Relaxed structures from a DFT study of Si at the coincidence interface of Rh(111) with bcc Ta(110)

They can include metastable forms and reference structures, such as a clean host or a free molecule. Learned potentials proposed many of the starting structures, and made any amorphous part.

A periodic cell (Rh83SiTa40), relaxed in r2SCAN with the first 22 atoms held:
124
Lattice="-4.0309 6.9817 0 -6.7181 -6.9817 0 -1.6862 0.5122 24.852" pbc="T T T"
Ta -6.962 -2.056 20.617
Ta -7.423 0.761 20.642
Ta -2.049 0.761 20.642
Ta -5.618 4.926 20.617
Ta -9.33 -3.496 20.652
Ta -9.821 -0.754 20.651
Ta -4.446 -0.754 20.651
Ta -10.343 2.073 20.652
Ta -4.969 2.073 20.652
Ta -7.986 3.486 20.652
Rh -5.959 -2.443 22.842
Rh -4.616 4.539 22.842
Rh -7.479 -4.71 22.873
Rh -8.701 -2.368 22.888
Rh -7.414 -0.171 22.936
Rh -8.74 2.199 22.877
Rh -3.366 2.199 22.877
Rh -6.136 2.272 22.873
Rh -7.358 4.614 22.888
Rh -6.07 6.811 22.936
Rh -10.134 -0.016 22.974
Rh -4.759 -0.016 22.974
Rh -7.061 -6.049 0.296
Rh -8.376 -3.722 0.296
Rh -5.7 -3.695 0.271
Rh -9.739 -1.392 0.299
Rh -7.082 -1.361 0.313
Rh -4.364 -1.393 0.298
Rh -1.706 -1.36 0.314
Rh -5.719 0.931 0.294
Rh -8.419 0.981 0.317
Rh -3.045 0.979 0.318
Rh -7.032 3.261 0.298
Rh -4.356 3.285 0.272
Rh -7.046 -4.479 2.482
Rh -8.399 -2.156 2.487
Rh -5.713 -2.153 2.486
Rh -3.023 -2.158 2.49
Rh -9.746 0.172 2.486
Rh -7.059 0.179 2.487
Rh -4.372 0.172 2.486
Rh -1.686 0.179 2.489
Rh -8.395 2.512 2.484
Rh -5.703 2.502 2.483
Rh -3.02 2.511 2.484
Rh -4.37 4.828 2.485
Rh -5.706 -5.253 4.673
Rh -7.056 -2.928 4.678
Rh -4.366 -2.929 4.679
Rh -8.394 -0.601 4.68
Rh -5.709 -0.601 4.678
Rh -3.017 -0.602 4.678
Rh -7.049 1.727 4.677
Rh -4.359 1.723 4.671
Rh -1.672 1.728 4.678
Rh -5.709 4.05 4.679
Rh -3.02 4.052 4.678
Rh -4.36 6.383 4.676
Rh -7.04 -6.025 6.868
Rh -8.403 -3.706 6.876
Rh -5.7 -3.706 6.854
Rh -9.731 -1.381 6.874
Rh -7.043 -1.383 6.873
Rh -4.35 -1.371 6.87
Rh -3.008 0.948 6.87
Rh -8.389 0.952 6.872
Rh -5.701 0.954 6.868
Rh -7.061 3.281 6.876
Rh -4.371 3.267 6.85
Rh -5.697 5.593 6.856
Rh -5.672 -2.179 9.038
Rh -1.626 0.152 9.049
Rh -5.743 2.525 9.048
Rh -4.343 4.775 9.032
Rh -7.067 -4.453 9.061
Rh -8.396 -2.14 9.083
Rh -3.006 -2.127 9.077
Rh -9.727 0.175 9.06
Rh -7.015 0.155 9.051
Rh -4.358 0.182 9.061
Rh -8.42 2.49 9.089
Rh -3.04 2.479 9.092
Si -1.682 1.671 11.046
Rh -4.234 6.226 11.233
Rh -7.008 -2.844 11.311
Rh -5.608 -0.678 11.251
Rh -8.362 -0.527 11.278
Rh -2.92 -0.378 11.308
Rh -7.128 1.676 11.315
Rh -4.533 1.736 11.337
Rh -5.707 4.092 11.314
Rh -9.566 -3.137 11.416
Rh -4.285 -2.971 11.35
Rh -9.974 1.728 11.395
Ta -7.826 -4.165 13.531
Ta -11.403 0.07 13.521
Ta -6.51 2.834 13.546
Ta -5.481 -2.76 13.564
Ta -8.409 -1.451 13.57
Ta -3.047 -1.424 13.559
Ta -6.004 0.081 13.55
Ta -8.864 1.365 13.586
Ta -3.482 1.413 13.559
Ta -4.151 4.236 13.559
Ta -6.362 -4.874 15.928
Ta -9.334 -3.472 15.908
Ta -6.91 -2.086 15.931
Ta -9.876 -0.682 15.916
Ta -4.5 -0.671 15.918
Ta -7.439 0.715 15.931
Ta -2.067 0.712 15.916
Ta -5.016 2.116 15.934
Ta -8.001 3.514 15.927
Ta -5.577 4.902 15.919
Ta -7.828 -4.187 18.276
Ta -5.44 -2.781 18.263
Ta -8.389 -1.388 18.272
Ta -3.015 -1.382 18.27
Ta -11.328 0.009 18.281
Ta -5.954 0.011 18.287
Ta -8.911 1.413 18.277
Ta -3.536 1.418 18.276
Ta -6.485 2.8 18.28
Ta -4.096 4.203 18.255

A periodic cell (Rh83SiTa40), relaxed in r2SCAN with the first 22 atoms held:
124
Lattice="-4.0309 6.9817 0 -6.7181 -6.9817 0 -1.6862 0.5122 24.852" pbc="T T T"
Ta -6.962 -2.056 20.617
Ta -7.423 0.761 20.642
Ta -2.049 0.761 20.642
Ta -5.618 4.926 20.617
Ta -9.33 -3.496 20.652
Ta -9.821 -0.754 20.651
Ta -4.446 -0.754 20.651
Ta -10.343 2.073 20.652
Ta -4.969 2.073 20.652
Ta -7.986 3.486 20.652
Rh -5.959 -2.443 22.842
Rh -4.616 4.539 22.842
Rh -7.479 -4.71 22.873
Rh -8.701 -2.368 22.888
Rh -7.414 -0.171 22.936
Rh -8.74 2.199 22.877
Rh -3.366 2.199 22.877
Rh -6.136 2.272 22.873
Rh -7.358 4.614 22.888
Rh -6.07 6.811 22.936
Rh -10.134 -0.016 22.974
Rh -4.759 -0.016 22.974
Rh -7.072 -6.076 0.293
Rh -8.386 -3.748 0.295
Rh -5.709 -3.722 0.271
Rh -9.748 -1.42 0.296
Rh -7.09 -1.387 0.314
Rh -4.373 -1.418 0.295
Rh -1.718 -1.388 0.31
Rh -5.728 0.907 0.293
Rh -8.429 0.953 0.319
Rh -3.055 0.954 0.318
Rh -7.043 3.233 0.295
Rh -4.367 3.261 0.269
Rh -7.063 -4.525 2.477
Rh -8.414 -2.202 2.485
Rh -5.729 -2.199 2.483
Rh -3.04 -2.201 2.484
Rh -9.761 0.125 2.483
Rh -7.076 0.134 2.488
Rh -4.388 0.126 2.482
Rh -1.703 0.132 2.482
Rh -8.411 2.467 2.482
Rh -5.72 2.458 2.479
Rh -3.039 2.464 2.486
Rh -4.386 4.782 2.482
Rh -5.723 -5.317 4.667
Rh -7.07 -2.996 4.675
Rh -4.385 -2.993 4.677
Rh -8.414 -0.665 4.681
Rh -5.728 -0.664 4.671
Rh -3.042 -0.666 4.677
Rh -7.072 1.667 4.674
Rh -4.388 1.667 4.672
Rh -1.699 1.661 4.661
Rh -5.734 3.989 4.678
Rh -3.048 3.989 4.675
Rh -4.387 6.314 4.666
Rh -7.088 -6.107 6.833
Rh -8.431 -3.808 6.835
Rh -5.724 0.88 6.85
Rh -5.732 -3.798 6.867
Rh -9.759 -1.453 6.854
Rh -7.065 -1.462 6.856
Rh -4.381 -1.453 6.869
Rh -8.412 0.87 6.87
Rh -3.045 0.866 6.868
Rh -7.083 3.196 6.883
Rh -4.393 3.19 6.876
Rh -5.724 5.523 6.874
Rh -7.105 -4.562 9.041
Rh -8.412 -2.283 9.011
Rh -5.697 -2.286 9.027
Rh -9.785 0.103 9.048
Rh -7.057 0.068 9.049
Rh -4.371 4.71 9.033
Rh -3.043 -2.236 9.092
Rh -4.415 0.094 9.055
Rh -1.683 0.07 9.056
Rh -8.437 2.396 9.102
Rh -5.768 2.428 9.078
Rh -3.076 2.385 9.089
Si -8.488 -0.787 10.838
Rh -3.062 -0.616 11.238
Rh -7.056 -2.982 11.27
Rh -5.686 -0.829 11.29
Rh -9.902 1.63 11.349
Rh -1.731 1.58 11.336
Rh -5.691 4.02 11.318
Rh -4.269 6.194 11.32
Rh -4.246 -3.173 11.414
Rh -4.594 1.601 11.356
Rh -2.952 3.891 11.366
Rh -7.278 1.246 11.5
Ta -8.337 -1.186 13.408
Ta -7.843 -3.958 13.529
Ta -6.421 2.91 13.543
Ta -5.43 -2.612 13.564
Ta -2.933 -1.35 13.571
Ta -11.318 0.236 13.563
Ta -5.891 0.181 13.607
Ta -3.424 1.492 13.556
Ta -8.854 1.59 13.637
Ta -4.06 4.361 13.57
Ta -6.334 -4.753 15.937
Ta -9.3 -3.369 15.927
Ta -6.9 -1.965 15.891
Ta -9.816 -0.571 15.89
Ta -4.436 -0.6 15.933
Ta -2.024 0.811 15.935
Ta -4.953 2.197 15.934
Ta -7.941 3.604 15.941
Ta -5.513 4.993 15.926
Ta -7.392 0.821 15.954
Ta -7.811 -4.127 18.276
Ta -5.424 -2.731 18.259
Ta -8.367 -1.325 18.265
Ta -2.988 -1.347 18.277
Ta -11.304 0.063 18.281
Ta -5.931 0.053 18.292
Ta -8.89 1.468 18.283
Ta -3.511 1.453 18.281
Ta -6.457 2.841 18.291
Ta -4.07 4.252 18.257

A periodic cell (Rh83SiTa40), relaxed in r2SCAN with the first 22 atoms held:
124
Lattice="-4.0309 6.9817 0 -6.7181 -6.9817 0 -1.6862 0.5122 24.852" pbc="T T T"
Ta -6.962 -2.056 20.617
Ta -7.423 0.761 20.642
Ta -2.049 0.761 20.642
Ta -5.618 4.926 20.617
Ta -9.33 -3.496 20.652
Ta -9.821 -0.754 20.651
Ta -4.446 -0.754 20.651
Ta -10.343 2.073 20.652
Ta -4.969 2.073 20.652
Ta -7.986 3.486 20.652
Rh -5.959 -2.443 22.842
Rh -4.616 4.539 22.842
Rh -7.479 -4.71 22.873
Rh -8.701 -2.368 22.888
Rh -7.414 -0.171 22.936
Rh -8.74 2.199 22.877
Rh -3.366 2.199 22.877
Rh -6.136 2.272 22.873
Rh -7.358 4.614 22.888
Rh -6.07 6.811 22.936
Rh -10.134 -0.016 22.974
Rh -4.759 -0.016 22.974
Rh -7.074 -6.023 0.296
Rh -8.387 -3.694 0.294
Rh -5.711 -3.669 0.269
Rh -9.749 -1.363 0.301
Rh -4.376 -1.363 0.3
Rh -7.092 -1.333 0.312
Rh -1.72 -1.334 0.311
Rh -8.432 1.009 0.31
Rh -5.731 0.96 0.296
Rh -3.058 1.007 0.312
Rh -7.044 3.289 0.293
Rh -4.367 3.313 0.266
Rh -7.068 -4.433 2.476
Rh -8.418 -2.111 2.485
Rh -5.731 -2.107 2.486
Rh -3.044 -2.109 2.484
Rh -9.765 0.219 2.483
Rh -7.079 0.224 2.485
Rh -4.393 0.22 2.487
Rh -1.705 0.223 2.484
Rh -5.724 2.548 2.479
Rh -8.414 2.559 2.479
Rh -3.041 2.558 2.476
Rh -4.389 4.874 2.484
Rh -5.736 -5.19 4.662
Rh -7.08 -2.869 4.677
Rh -4.392 -2.866 4.681
Rh -8.42 -0.541 4.669
Rh -5.735 -0.538 4.684
Rh -3.048 -0.54 4.671
Rh -7.077 1.795 4.667
Rh -4.394 1.791 4.663
Rh -1.701 1.792 4.667
Rh -5.739 4.117 4.673
Rh -3.048 4.114 4.675
Rh -4.392 6.442 4.676
Rh -8.408 1.038 6.832
Rh -3.072 1.041 6.838
Rh -7.084 -5.95 6.851
Rh -8.439 -3.629 6.871
Rh -5.741 -3.64 6.87
Rh -9.765 -1.297 6.859
Rh -7.077 -1.305 6.868
Rh -4.39 -1.294 6.875
Rh -5.744 1.037 6.869
Rh -4.406 3.342 6.851
Rh -7.085 3.362 6.878
Rh -5.735 5.681 6.864
Rh -7.071 0.247 9.047
Rh -9.755 0.296 9.016
Rh -1.729 0.275 9.025
Rh -7.118 -4.366 9.057
Rh -8.415 -2.056 9.051
Rh -5.726 -2.095 9.056
Rh -3.054 -2.039 9.06
Rh -4.417 0.301 9.06
Rh -8.438 2.594 9.085
Rh -5.776 2.622 9.08
Rh -3.088 2.604 9.076
Rh -4.388 4.904 9.054
Si -11.069 -0.46 10.832
Rh -5.714 -0.57 11.21
Rh -4.262 -2.865 11.344
Rh -9.703 -2.802 11.335
Rh -8.479 -0.435 11.323
Rh -3.092 -0.391 11.29
Rh -7.175 1.752 11.302
Rh -1.806 1.781 11.282
Rh -7.092 -2.802 11.365
Rh -9.918 1.809 11.383
Rh -4.528 1.939 11.42
Rh -5.633 4.455 11.477
Ta -11.314 -0.138 13.392
Ta -7.746 -4.34 13.544
Ta -6.479 2.752 13.547
Ta -5.458 -2.812 13.555
Ta -8.35 -1.567 13.57
Ta -3.007 -1.508 13.593
Ta -5.994 0.021 13.563
Ta -8.857 1.296 13.585
Ta -3.458 1.281 13.588
Ta -4.071 4.06 13.621
Ta -6.327 -4.956 15.942
Ta -9.292 -3.571 15.924
Ta -6.889 -2.163 15.934
Ta -9.854 -0.773 15.893
Ta -4.483 -0.747 15.927
Ta -7.43 0.639 15.932
Ta -2.013 0.614 15.893
Ta -7.982 3.443 15.921
Ta -5.549 4.809 15.949
Ta -4.997 2.034 15.956
Ta -7.812 -4.232 18.277
Ta -5.43 -2.812 18.264
Ta -8.381 -1.431 18.267
Ta -3.005 -1.422 18.276
Ta -11.315 -0.04 18.279
Ta -5.943 -0.022 18.292
Ta -8.905 1.372 18.276
Ta -3.519 1.372 18.279
Ta -6.479 2.761 18.29
Ta -4.083 4.155 18.265

A periodic cell (Rh83SiTa40), relaxed in r2SCAN with the first 22 atoms held:
124
Lattice="-4.0309 6.9817 0 -6.7181 -6.9817 0 -1.6862 0.5122 24.852" pbc="T T T"
Ta -6.962 -2.056 20.617
Ta -7.423 0.761 20.642
Ta -2.049 0.761 20.642
Ta -5.618 4.926 20.617
Ta -9.33 -3.496 20.652
Ta -9.821 -0.754 20.651
Ta -4.446 -0.754 20.651
Ta -10.343 2.073 20.652
Ta -4.969 2.073 20.652
Ta -7.986 3.486 20.652
Rh -5.959 -2.443 22.842
Rh -4.616 4.539 22.842
Rh -7.479 -4.71 22.873
Rh -8.701 -2.368 22.888
Rh -7.414 -0.171 22.936
Rh -8.74 2.199 22.877
Rh -3.366 2.199 22.877
Rh -6.136 2.272 22.873
Rh -7.358 4.614 22.888
Rh -6.07 6.811 22.936
Rh -10.134 -0.016 22.974
Rh -4.759 -0.016 22.974
Rh -7.015 -6.054 0.294
Rh -8.33 -3.724 0.293
Rh -5.655 -3.697 0.266
Rh -9.697 -1.397 0.298
Rh -7.041 -1.363 0.315
Rh -4.322 -1.397 0.296
Rh -1.666 -1.363 0.315
Rh -5.672 0.926 0.294
Rh -8.372 0.976 0.316
Rh -2.997 0.977 0.32
Rh -6.986 3.256 0.292
Rh -4.312 3.284 0.267
Rh -6.972 -4.484 2.476
Rh -8.325 -2.161 2.486
Rh -5.641 -2.161 2.487
Rh -2.95 -2.163 2.48
Rh -9.671 0.169 2.486
Rh -6.987 0.173 2.486
Rh -4.298 0.167 2.485
Rh -1.611 0.173 2.486
Rh -8.321 2.506 2.48
Rh -5.628 2.495 2.476
Rh -2.945 2.507 2.483
Rh -4.295 4.823 2.482
Rh -5.604 -5.262 4.674
Rh -6.952 -2.933 4.679
Rh -4.266 -2.936 4.662
Rh -8.296 -0.609 4.681
Rh -5.61 -0.609 4.675
Rh -2.916 -0.611 4.673
Rh -6.949 1.717 4.669
Rh -4.261 1.718 4.674
Rh -1.572 1.72 4.668
Rh -5.604 4.044 4.67
Rh -2.922 4.048 4.673
Rh -4.262 6.372 4.676
Rh -8.258 -3.699 6.847
Rh -4.24 -1.406 6.846
Rh -6.939 3.272 6.842
Rh -6.909 -6.034 6.86
Rh -5.576 -3.715 6.869
Rh -9.609 -1.388 6.883
Rh -6.92 -1.391 6.882
Rh -8.252 0.943 6.877
Rh -5.57 0.943 6.854
Rh -2.876 0.938 6.852
Rh -4.233 3.263 6.863
Rh -5.576 5.581 6.865
Rh -6.918 -4.462 9.043
Rh -6.849 0.145 9.035
Rh -4.178 0.142 9.026
Rh -1.456 0.129 9.016
Rh -2.843 2.482 9.04
Rh -5.549 -2.173 9.089
Rh -2.871 -2.15 9.056
Rh -8.256 -2.145 9.097
Rh -9.558 0.176 9.081
Rh -8.234 2.494 9.075
Rh -5.577 2.508 9.052
Rh -4.209 4.799 9.07
Si -4.257 1.714 10.859
Rh -8.178 -5.343 11.263
Rh -8.113 -0.52 11.295
Rh -2.726 -0.545 11.252
Rh -9.615 1.777 11.253
Rh -4.13 -2.977 11.372
Rh -6.951 -2.912 11.354
Rh -10.72 -0.749 11.35
Rh -5.347 -0.598 11.364
Rh -6.818 1.675 11.356
Rh -5.565 4.032 11.364
Rh -2.901 3.772 11.459
Ta -3.708 1.391 13.404
Ta -4.856 7.009 13.545
Ta -8.017 -4.195 13.569
Ta -5.586 -2.844 13.556
Ta -8.565 -1.478 13.556
Ta -3.239 -1.381 13.556
Ta -6.205 0.004 13.594
Ta -9.013 1.305 13.577
Ta -6.696 2.853 13.591
Ta -4.272 4.215 13.618
Ta -6.472 -4.904 15.927
Ta -9.441 -3.479 15.938
Ta -7.008 -2.114 15.927
Ta -9.99 -0.701 15.936
Ta -4.623 -0.69 15.936
Ta -7.552 0.696 15.949
Ta -2.217 0.715 15.886
Ta -5.125 2.099 15.901
Ta -8.109 3.495 15.939
Ta -5.695 4.896 15.933
Ta -7.883 -4.198 18.275
Ta -5.49 -2.799 18.268
Ta -8.437 -1.398 18.284
Ta -3.07 -1.387 18.278
Ta -11.391 0.001 18.279
Ta -6.005 0 18.286
Ta -8.969 1.393 18.287
Ta -3.596 1.411 18.269
Ta -6.537 2.79 18.278
Ta -4.149 4.198 18.263

A periodic cell (Rh83SiTa40), relaxed in r2SCAN with the first 22 atoms held:
124
Lattice="-4.0309 6.9817 0 -6.7181 -6.9817 0 -1.6862 0.5122 24.852" pbc="T T T"
Ta -6.962 -2.056 20.617
Ta -7.423 0.761 20.642
Ta -2.049 0.761 20.642
Ta -5.618 4.926 20.617
Ta -9.33 -3.496 20.652
Ta -9.821 -0.754 20.651
Ta -4.446 -0.754 20.651
Ta -10.343 2.073 20.652
Ta -4.969 2.073 20.652
Ta -7.986 3.486 20.652
Rh -5.959 -2.443 22.842
Rh -4.616 4.539 22.842
Rh -7.479 -4.71 22.873
Rh -8.701 -2.368 22.888
Rh -7.414 -0.171 22.936
Rh -8.74 2.199 22.877
Rh -3.366 2.199 22.877
Rh -6.136 2.272 22.873
Rh -7.358 4.614 22.888
Rh -6.07 6.811 22.936
Rh -10.134 -0.016 22.974
Rh -4.759 -0.016 22.974
Rh -7.08 -6.049 0.295
Rh -8.394 -3.722 0.297
Rh -5.717 -3.696 0.272
Rh -9.755 -1.392 0.3
Rh -7.099 -1.361 0.313
Rh -4.379 -1.392 0.299
Rh -1.723 -1.361 0.313
Rh -5.737 0.931 0.295
Rh -8.438 0.98 0.315
Rh -3.064 0.979 0.315
Rh -7.049 3.259 0.295
Rh -4.373 3.285 0.269
Rh -7.077 -4.48 2.481
Rh -8.426 -2.158 2.487
Rh -5.741 -2.155 2.488
Rh -3.053 -2.157 2.486
Rh -9.775 0.172 2.484
Rh -7.088 0.177 2.486
Rh -4.4 0.172 2.485
Rh -1.715 0.176 2.49
Rh -8.424 2.511 2.483
Rh -5.732 2.501 2.48
Rh -3.051 2.512 2.483
Rh -4.399 4.828 2.486
Rh -5.747 -5.256 4.67
Rh -7.092 -2.933 4.682
Rh -4.405 -2.937 4.681
Rh -8.429 -0.603 4.674
Rh -5.746 -0.604 4.675
Rh -3.06 -0.604 4.677
Rh -7.088 1.724 4.674
Rh -4.404 1.726 4.673
Rh -1.72 1.73 4.675
Rh -5.75 4.045 4.676
Rh -3.061 4.05 4.679
Rh -4.403 6.381 4.674
Rh -7.106 -6.039 6.85
Rh -8.451 -3.703 6.875
Rh -5.762 -3.721 6.871
Rh -9.785 -1.373 6.853
Rh -7.09 -1.384 6.87
Rh -4.401 -1.376 6.858
Rh -8.447 0.948 6.866
Rh -5.757 0.945 6.872
Rh -3.072 0.946 6.869
Rh -7.106 3.271 6.872
Rh -4.411 3.265 6.872
Rh -5.747 5.593 6.861
Rh -5.733 -2.198 9.047
Rh -3.059 -2.14 9.05
Rh -1.721 0.141 9.038
Rh -9.828 0.203 9.048
Rh -4.381 4.797 9.037
Rh -7.143 -4.478 9.06
Rh -8.445 -2.13 9.067
Rh -7.103 0.165 9.05
Rh -4.455 0.171 9.072
Rh -8.455 2.486 9.089
Rh -5.777 2.515 9.064
Rh -3.095 2.482 9.088
Si -7.09 -2.872 11.062
Rh -4.399 6.317 11.234
Rh -4.262 -2.965 11.329
Rh -5.852 -0.773 11.283
Rh -8.513 -0.45 11.253
Rh -3.11 -0.545 11.256
Rh -1.798 1.619 11.301
Rh -7.137 1.673 11.322
Rh -5.719 4.097 11.321
Rh -5.924 -5.08 11.424
Rh -9.562 -2.995 11.367
Rh -4.517 1.737 11.378
Ta -7.78 -4.124 13.52
Ta -5.416 -2.729 13.535
Ta -8.289 -1.39 13.536
Ta -6.406 2.836 13.549
Ta -4.061 4.285 13.549
Ta -2.931 -1.408 13.563
Ta -11.273 0.127 13.555
Ta -5.878 0.101 13.578
Ta -8.779 1.421 13.591
Ta -3.413 1.424 13.584
Ta -6.307 -4.846 15.924
Ta -9.279 -3.445 15.908
Ta -6.858 -2.06 15.916
Ta -9.811 -0.656 15.914
Ta -4.429 -0.669 15.922
Ta -7.382 0.731 15.93
Ta -2.007 0.738 15.932
Ta -4.949 2.128 15.944
Ta -7.938 3.527 15.921
Ta -5.513 4.917 15.922
Ta -7.801 -4.171 18.274
Ta -5.413 -2.774 18.258
Ta -8.363 -1.375 18.269
Ta -2.986 -1.378 18.271
Ta -11.301 0.021 18.286
Ta -5.927 0.017 18.286
Ta -8.884 1.424 18.276
Ta -3.506 1.423 18.281
Ta -6.456 2.804 18.282
Ta -4.069 4.211 18.256

A periodic cell (Rh83SiTa40), relaxed in r2SCAN with the first 22 atoms held:
124
Lattice="-4.0309 6.9817 0 -6.7181 -6.9817 0 -1.6862 0.5122 24.852" pbc="T T T"
Ta -6.962 -2.056 20.617
Ta -7.423 0.761 20.642
Ta -2.049 0.761 20.642
Ta -5.618 4.926 20.617
Ta -9.33 -3.496 20.652
Ta -9.821 -0.754 20.651
Ta -4.446 -0.754 20.651
Ta -10.343 2.073 20.652
Ta -4.969 2.073 20.652
Ta -7.986 3.486 20.652
Rh -5.959 -2.443 22.842
Rh -4.616 4.539 22.842
Rh -7.479 -4.71 22.873
Rh -8.701 -2.368 22.888
Rh -7.414 -0.171 22.936
Rh -8.74 2.199 22.877
Rh -3.366 2.199 22.877
Rh -6.136 2.272 22.873
Rh -7.358 4.614 22.888
Rh -6.07 6.811 22.936
Rh -10.134 -0.016 22.974
Rh -4.759 -0.016 22.974
Rh -7.056 -6.038 0.295
Rh -8.37 -3.708 0.296
Rh -5.694 -3.682 0.269
Rh -9.734 -1.379 0.301
Rh -4.359 -1.379 0.299
Rh -7.078 -1.347 0.313
Rh -1.703 -1.348 0.314
Rh -5.713 0.944 0.294
Rh -8.415 0.994 0.313
Rh -3.039 0.993 0.315
Rh -7.026 3.272 0.294
Rh -4.351 3.298 0.27
Rh -7.037 -4.457 2.479
Rh -8.389 -2.134 2.488
Rh -5.704 -2.133 2.484
Rh -3.015 -2.134 2.487
Rh -9.737 0.195 2.485
Rh -7.051 0.202 2.485
Rh -4.363 0.193 2.487
Rh -1.677 0.201 2.487
Rh -8.385 2.533 2.482
Rh -5.695 2.525 2.481
Rh -3.01 2.534 2.483
Rh -4.36 4.85 2.486
Rh -5.694 -5.224 4.673
Rh -7.041 -2.899 4.679
Rh -4.354 -2.902 4.678
Rh -8.386 -0.57 4.674
Rh -5.696 -0.569 4.671
Rh -3.005 -0.573 4.675
Rh -7.038 1.758 4.676
Rh -4.347 1.758 4.669
Rh -1.658 1.76 4.673
Rh -5.696 4.079 4.677
Rh -3.007 4.083 4.682
Rh -4.351 6.411 4.678
Rh -7.028 -5.993 6.875
Rh -8.384 -3.661 6.874
Rh -5.697 -3.675 6.872
Rh -9.718 -1.337 6.874
Rh -7.024 -1.339 6.852
Rh -4.351 -1.336 6.863
Rh -8.37 0.988 6.868
Rh -5.68 0.995 6.862
Rh -2.993 0.98 6.854
Rh -7.044 3.319 6.872
Rh -4.348 3.307 6.859
Rh -5.695 5.643 6.855
Rh -6.973 0.204 9.03
Rh -4.363 4.838 9.035
Rh -7.053 -4.425 9.063
Rh -8.383 -2.091 9.083
Rh -5.685 -2.133 9.052
Rh -3.012 -2.069 9.052
Rh -9.705 0.241 9.075
Rh -4.323 0.244 9.057
Rh -1.601 0.187 9.059
Rh -8.39 2.545 9.085
Rh -3.016 2.537 9.062
Rh -5.72 2.565 9.052
Si -9.593 -2.991 11.058
Rh -5.576 -0.598 11.231
Rh -4.29 -2.909 11.324
Rh -10.793 -0.803 11.302
Rh -2.928 -0.453 11.282
Rh -8.252 -0.428 11.268
Rh -7.054 1.754 11.303
Rh -1.707 1.765 11.31
Rh -5.75 4.149 11.329
Rh -7.097 -2.825 11.364
Rh -9.83 1.804 11.368
Rh -4.394 1.931 11.369
Ta -8.467 -1.511 13.522
Ta -11.427 -0.009 13.541
Ta -4.158 4.141 13.512
Ta -7.814 -4.24 13.573
Ta -5.485 -2.803 13.558
Ta -3.056 -1.496 13.553
Ta -6.074 0.001 13.551
Ta -8.895 1.322 13.589
Ta -3.511 1.312 13.587
Ta -6.498 2.757 13.567
Ta -9.36 -3.52 15.902
Ta -6.938 -2.135 15.912
Ta -9.893 -0.731 15.907
Ta -4.523 -0.727 15.92
Ta -7.459 0.666 15.933
Ta -2.076 0.667 15.926
Ta -5.026 2.058 15.946
Ta -8.011 3.468 15.921
Ta -5.581 4.843 15.914
Ta -6.367 -4.925 15.955
Ta -7.837 -4.207 18.277
Ta -5.447 -2.801 18.26
Ta -8.4 -1.413 18.267
Ta -3.021 -1.409 18.271
Ta -11.337 -0.018 18.285
Ta -5.965 -0.017 18.286
Ta -8.92 1.389 18.282
Ta -3.545 1.387 18.277
Ta -6.492 2.776 18.28
Ta -4.101 4.176 18.254
